Relaxed structures: I41/amd YVO4(100) on P-3m1 Ge2As2Te5(0001)

2 cells of YVO4(100) on 6 of Ge2As2Te5(0001), with [010] along [1-100]; the film is strained by +0.2% and −1.9% in the plane and +0.7% along its normal. The learned potential PET-MAD placed the film on the substrate, for up to three pairs of terminations. DFT then relaxed up to 6 Å on each side of the interface, with the rest of the substrate held and the rest of the film rigid, and the same atoms of each slab alone.

The interface (24 As, 24 Ge, 96 O, 60 Te, 24 V and 24 Y atoms), relaxed in r2SCAN+rVV10:
252
Lattice="0 7.1205 0 -12.333 0 0 0 0 67.2" pbc="T T F"
Te -10.276 1.187 6.898
Te -6.165 1.187 6.898
Te -2.054 1.187 6.898
Te -8.221 4.747 6.898
Te -4.11 4.747 6.898
Te 0.001 4.747 6.898
As -8.221 0.002 8.463
As -4.11 0.002 8.463
As 0.001 0.002 8.463
As -10.277 3.562 8.463
As -6.166 3.562 8.463
As -2.055 3.562 8.463
Te -12.329 2.375 10.288
Te -8.218 2.375 10.288
Te -4.107 2.375 10.288
Te -10.273 5.935 10.288
Te -6.162 5.935 10.288
Te -2.051 5.935 10.288
Ge -10.277 1.187 11.986
Ge -6.167 1.187 11.986
Ge -2.056 1.187 11.986
Ge -8.222 4.747 11.986
Ge -4.111 4.747 11.986
Ge 0 4.747 11.986
Te -8.222 0 13.76
Te -4.111 0 13.76
Te 0 0 13.76
Te -10.277 3.56 13.76
Te -6.167 3.56 13.76
Te -2.056 3.56 13.76
Ge -8.222 2.373 15.534
Ge -4.111 2.373 15.534
Ge 0 2.373 15.534
Ge -10.277 5.934 15.534
Ge -6.167 5.934 15.534
Ge -2.056 5.934 15.534
Te -10.277 1.187 17.235
Te -6.167 1.187 17.235
Te -2.056 1.187 17.235
Te -8.222 4.747 17.235
Te -4.111 4.747 17.235
Te 0 4.747 17.235
As -8.222 0 19.101
As -4.111 0 19.101
As 0 0 19.101
As -10.277 3.56 19.101
As -6.167 3.56 19.101
As -2.056 3.56 19.101
Te -8.222 2.373 20.635
Te -4.111 2.373 20.635
Te 0 2.373 20.635
Te -10.277 5.934 20.635
Te -6.167 5.934 20.635
Te -2.056 5.934 20.635
Te -10.277 1.187 23.77
Te -6.167 1.187 23.77
Te -2.056 1.187 23.77
Te -8.222 4.747 23.77
Te -4.111 4.747 23.77
Te 0 4.747 23.77
As -8.222 0 25.304
As -4.111 0 25.304
As 0 0 25.304
As -10.277 3.56 25.304
As -6.167 3.56 25.304
As -2.056 3.56 25.304
Te -8.222 2.373 27.17
Te -4.111 2.373 27.17
Te 0 2.373 27.17
Te -10.277 5.934 27.17
Te -6.167 5.934 27.17
Te -2.056 5.934 27.17
Ge -10.277 1.187 28.872
Ge -6.167 1.187 28.872
Ge -2.056 1.187 28.872
Ge -8.222 4.747 28.872
Ge -4.111 4.747 28.872
Ge 0 4.747 28.872
Te -8.222 0 30.645
Te -4.111 0 30.645
Te 0 0 30.645
Te -10.277 3.56 30.645
Te -6.167 3.56 30.645
Te -2.056 3.56 30.645
Ge -8.222 2.373 32.419
Ge -4.111 2.373 32.419
Ge 0 2.373 32.419
Ge -10.277 5.934 32.419
Ge -6.167 5.934 32.419
Ge -2.056 5.934 32.419
Te -6.165 1.187 34.097
Te -0.007 4.746 34.093
Te -10.295 1.185 34.154
Te -2.041 1.18 34.162
Te -8.205 4.745 34.151
Te -4.127 4.742 34.17
As -0.013 0.079 35.978
As -10.269 3.531 35.999
As -2.06 3.55 35.989
As -6.158 3.638 35.98
As -8.233 7.1 36.006
As -4.111 7.098 35.978
Te -12.323 2.372 37.492
Te -8.283 2.392 37.545
Te -4.067 2.396 37.541
Te -6.169 5.937 37.49
Te -2.106 5.948 37.532
Te -10.227 5.954 37.552
O -0.474 0.461 39.938
O -6.642 0.69 39.925
O -5.88 4.011 39.938
O -12.043 4.258 39.924
O -10.552 1.875 40.969
O -1.963 2.835 40.964
O -8.133 5.433 40.972
O -4.387 6.393 40.961
V -5.506 0.579 41.14
V -0.846 4.144 41.139
V -11.672 0.57 41.151
Y -8.559 0.566 41.235
Y -2.39 0.581 41.237
O -4.384 1.882 41.225
O -8.133 2.821 41.234
Y -10.127 4.13 41.235
V -7.013 4.125 41.151
Y -3.963 4.138 41.234
O -1.968 5.445 41.222
O -10.554 6.384 41.234
O -6.548 0.473 42.505
O -0.384 0.674 42.513
O -12.138 4.039 42.504
O -5.967 4.232 42.512
O -2.86 0.543 43.439
O -9.024 0.597 43.439
O -3.493 4.106 43.437
O -9.662 4.159 43.438
Y -7.023 0.573 44.742
Y -0.857 0.57 44.745
O -5.024 1.882 44.738
O -7.497 2.82 44.738
Y -11.663 4.133 44.741
Y -5.496 4.129 44.744
O -1.33 5.443 44.74
O -11.19 6.381 44.741
V -10.114 0.577 44.754
V -3.948 0.565 44.754
O -11.183 1.894 44.768
O -1.335 2.81 44.767
V -8.572 4.137 44.754
V -2.405 4.126 44.753
O -7.503 5.454 44.77
O -5.018 6.37 44.771
O -9.055 0.573 46.08
O -2.889 0.573 46.08
O -9.632 4.13 46.078
O -3.465 4.13 46.078
O -6.554 0.575 46.992
O -0.387 0.575 46.992
O -12.132 4.127 46.991
O -5.965 4.127 46.991
V -11.659 0.573 48.323
Y -8.575 0.57 48.323
V -5.492 0.573 48.323
Y -2.408 0.57 48.323
O -10.594 1.9 48.326
O -4.427 1.9 48.326
O -8.089 2.803 48.325
O -1.923 2.803 48.325
Y -10.111 4.131 48.324
V -7.026 4.13 48.322
Y -3.944 4.131 48.324
V -0.86 4.13 48.322
O -8.091 5.458 48.32
O -1.924 5.458 48.32
O -10.599 6.362 48.32
O -4.433 6.362 48.32
O -6.548 0.57 49.655
O -0.382 0.57 49.655
O -12.139 4.133 49.657
O -5.972 4.133 49.657
O -9.049 0.567 50.568
O -2.882 0.567 50.568
O -9.637 4.135 50.57
O -3.471 4.135 50.57
V -10.109 0.57 51.899
Y -7.027 0.571 51.901
V -3.943 0.57 51.899
Y -0.861 0.571 51.901
O -11.174 1.898 51.897
O -5.008 1.898 51.897
O -7.516 2.801 51.897
O -1.349 2.801 51.897
Y -11.658 4.13 51.901
V -8.575 4.133 51.9
Y -5.491 4.13 51.901
V -2.409 4.133 51.9
O -7.511 5.46 51.903
O -1.344 5.46 51.903
O -11.172 6.363 51.903
O -5.006 6.363 51.903
O -9.055 0.573 53.234
O -2.889 0.573 53.234
O -9.632 4.13 53.233
O -3.465 4.13 53.233
O -6.554 0.575 54.147
O -0.387 0.575 54.147
O -12.132 4.127 54.146
O -5.965 4.127 54.146
V -11.654 0.572 55.466
Y -8.581 0.571 55.491
V -5.487 0.572 55.466
Y -2.414 0.571 55.491
O -10.579 1.886 55.471
O -4.413 1.886 55.471
O -8.103 2.816 55.468
O -1.937 2.816 55.468
Y -10.103 4.132 55.491
V -7.03 4.131 55.466
Y -3.936 4.132 55.491
V -0.864 4.131 55.466
O -8.106 5.445 55.464
O -1.939 5.445 55.464
O -10.581 6.376 55.462
O -4.414 6.376 55.462
O -6.577 0.566 56.781
O -0.411 0.566 56.781
O -12.108 4.134 56.781
O -5.941 4.134 56.781
O -9.059 0.564 57.732
O -2.892 0.564 57.732
O -9.624 4.133 57.733
O -3.458 4.133 57.733
Y -7.052 0.567 58.973
Y -0.886 0.567 58.973
Y -11.632 4.128 58.971
Y -5.465 4.128 58.971
V -10.089 0.568 59.122
V -3.922 0.568 59.122
V -8.593 4.129 59.123
V -2.427 4.129 59.123
O -11.22 1.871 59.171
O -5.054 1.871 59.171
O -7.463 2.825 59.17
O -1.297 2.825 59.17
O -7.462 5.431 59.177
O -1.295 5.431 59.177
O -11.219 6.386 59.173
O -5.052 6.386 59.173
O -8.934 0.573 60.312
O -2.767 0.573 60.312
O -9.75 4.125 60.31
O -3.583 4.125 60.31

The strained slab of I41/amd YVO4(100) alone (96 O, 24 V and 24 Y atoms), relaxed in r2SCAN+rVV10:
144
Lattice="0 7.1205 0 -12.333 0 0 0 0 33.6" pbc="T T F"
O -6.666 0.568 6.598
O -0.499 0.569 6.598
O -12.026 4.13 6.598
O -5.86 4.13 6.598
O -10.552 1.876 7.747
O -4.386 1.876 7.748
O -8.139 2.822 7.748
O -1.973 2.823 7.748
O -8.14 5.436 7.748
O -1.973 5.436 7.749
O -10.553 6.383 7.749
O -4.385 6.383 7.749
V -11.683 0.569 7.793
V -5.516 0.569 7.793
V -7.009 4.129 7.793
V -0.843 4.129 7.793
Y -8.555 0.569 7.934
Y -2.388 0.569 7.934
Y -10.137 4.129 7.934
Y -3.971 4.129 7.934
O -6.54 0.569 9.183
O -0.374 0.57 9.183
O -12.151 4.129 9.183
O -5.985 4.13 9.183
O -9.026 0.57 10.129
O -2.859 0.569 10.129
O -9.666 4.13 10.128
O -3.499 4.131 10.128
V -10.118 0.57 11.443
Y -7.023 0.57 11.422
V -3.951 0.57 11.443
Y -0.856 0.57 11.422
O -11.19 1.887 11.441
O -5.023 1.887 11.441
O -7.503 2.813 11.442
O -1.337 2.813 11.442
Y -11.669 4.13 11.422
V -8.575 4.13 11.443
Y -5.503 4.13 11.422
V -2.408 4.13 11.443
O -7.503 5.448 11.443
O -1.337 5.448 11.443
O -11.189 6.373 11.444
O -5.023 6.373 11.444
O -9.059 0.572 12.767
O -2.892 0.572 12.767
O -9.635 4.129 12.765
O -3.469 4.129 12.765
O -6.558 0.574 13.68
O -0.391 0.574 13.68
O -12.136 4.127 13.678
O -5.969 4.127 13.678
V -11.662 0.572 15.01
Y -8.578 0.569 15.01
V -5.496 0.572 15.01
Y -2.412 0.569 15.01
O -10.597 1.9 15.013
O -4.431 1.9 15.013
O -8.093 2.802 15.013
O -1.926 2.802 15.013
Y -10.114 4.131 15.011
V -7.03 4.13 15.009
Y -3.948 4.131 15.011
V -0.863 4.13 15.009
O -8.094 5.458 15.007
O -1.928 5.458 15.007
O -10.603 6.361 15.007
O -4.436 6.361 15.007
O -6.552 0.569 16.343
O -0.386 0.569 16.343
O -12.142 4.133 16.344
O -5.976 4.133 16.344
O -9.052 0.567 17.256
O -2.886 0.567 17.256
O -9.641 4.135 17.257
O -3.474 4.135 17.257
V -10.113 0.569 18.587
Y -7.031 0.571 18.589
V -3.946 0.569 18.587
Y -0.864 0.571 18.589
O -11.178 1.897 18.585
O -5.011 1.897 18.585
O -7.52 2.801 18.585
O -1.353 2.801 18.585
Y -11.662 4.13 18.588
V -8.579 4.132 18.587
Y -5.495 4.13 18.588
V -2.413 4.132 18.587
O -7.514 5.46 18.59
O -1.348 5.46 18.59
O -11.176 6.362 18.59
O -5.009 6.362 18.59
O -9.059 0.572 19.922
O -2.892 0.572 19.922
O -9.635 4.129 19.92
O -3.469 4.129 19.92
O -6.558 0.574 20.835
O -0.391 0.574 20.835
O -12.136 4.127 20.833
O -5.969 4.127 20.833
O -10.584 6.375 22.149
O -4.418 6.375 22.149
V -11.657 0.571 22.153
Y -8.585 0.57 22.179
V -5.491 0.571 22.153
Y -2.418 0.57 22.179
O -10.583 1.885 22.158
O -4.416 1.885 22.158
O -8.107 2.815 22.156
O -1.94 2.815 22.156
Y -10.106 4.131 22.178
V -7.034 4.13 22.153
Y -3.94 4.131 22.178
V -0.868 4.13 22.153
O -8.109 5.444 22.152
O -1.943 5.444 22.152
O -6.581 0.565 23.468
O -0.414 0.565 23.468
O -12.112 4.133 23.468
O -5.945 4.133 23.468
O -9.062 0.563 24.419
O -2.896 0.563 24.419
O -9.628 4.132 24.42
O -3.461 4.132 24.42
Y -7.056 0.566 25.66
Y -0.889 0.566 25.66
Y -11.635 4.128 25.658
Y -5.469 4.128 25.658
V -10.092 0.567 25.809
V -3.926 0.567 25.809
V -8.597 4.128 25.81
V -2.43 4.128 25.81
O -11.224 1.87 25.858
O -5.057 1.87 25.858
O -7.467 2.824 25.857
O -1.3 2.824 25.857
O -7.465 5.431 25.865
O -1.299 5.431 25.865
O -11.222 6.385 25.861
O -5.056 6.385 25.861
O -8.937 0.572 26.999
O -2.771 0.572 26.999
O -9.753 4.125 26.998
O -3.587 4.125 26.998
